Orthorhombic Ba3PbMg2F12 from first principles

Ba3PbMg2F12 was built from Ba2MgF6 (I4/mmm; itself a constructed crystal) by replacing 25% of the Ba by Pb in an ordered pattern.

VASP relaxed the cell in HSE06, with PBE PAW potentials (F, Mg, Ba_sv_GW, Pb_d), a 520 eV cutoff, Gaussian smearing of 0.02 eV, 25% exact exchange screened at 0.2 1/Å, and energies, forces and stresses corrected to twice the k-points along each axis by r2SCAN's change. A copy was also relaxed with r2SCAN (VASP) and the machine-learned potential SevenNet-0.

Computing times, on virtual CPUs of a shared Intel Xeon server
Method | k-points | One run
HSE06 (VASP) | 2×2×2 | 6.8 min on 16 CPUs
r2SCAN (VASP) | 4×4×4 | 5.2 min on 8 CPUs
SevenNet-0 | n/a | under 1 s on 1 CPU
One run is the wall time to compute the 18-atom cell from scratch, at fixed geometry with those k-points, plus any analysis of its bands, orbitals and charges, which differs between methods. Semilocal runs correct the energies, forces and stresses of HSE06 (VASP) for a coarse k-mesh, and a single run's time leaves them out.

Spin-orbit coupling is left out of the properties listed below, though the crystal holds Pb. The HSE06 k-mesh is coarse, which can put its gap about 0.1 eV off.

The crystal is orthorhombic, Amm2 (No. 38), with a = 5.666 Å, b = 5.664 Å, c = 16.624 Å. Its sites are F 8f (0.255, 0.255, 0.4921), 8f (0.244, 0.255, 0.2512), 2a (0, 0, 0.8811), 2b (1/2, 0, 0.3807), 2b (1/2, 0, 0.6150), 2a (0, 0, 0.1151); Mg 2a (0, 0, 0.9995), 2b (1/2, 0, 0.4993); Pb 2a (0, 0, 0.6734); Ba 2b (1/2, 0, 0.1497), 2b (1/2, 0, 0.8566), 2a (0, 0, 0.3564).

Property | Method and value
Band gap (eV) | HSE06 gives 7.18, r2SCAN gives 6.34
Formation energy (eV/atom) | HSE06 gives −3.666, r2SCAN gives −3.845, SevenNet-0 gives −3.489
Volume per atom (Å³) | HSE06 gives 14.82, r2SCAN gives 14.48, SevenNet-0 gives 15.42
Harmonic-mean electron mass (m_e) | r2SCAN gives 1.666

In HSE06 the gap is indirect; the valence edge is mainly F p and Pb s.

At 0 K, SevenNet-0 finds it unstable, with imaginary vibration at the zone centre (down to 58i cm⁻¹). Its HSE06 energy of mixing from Ba2MgF6 and Pb2MgF6 in the I4/mmm structure is −17 meV/atom.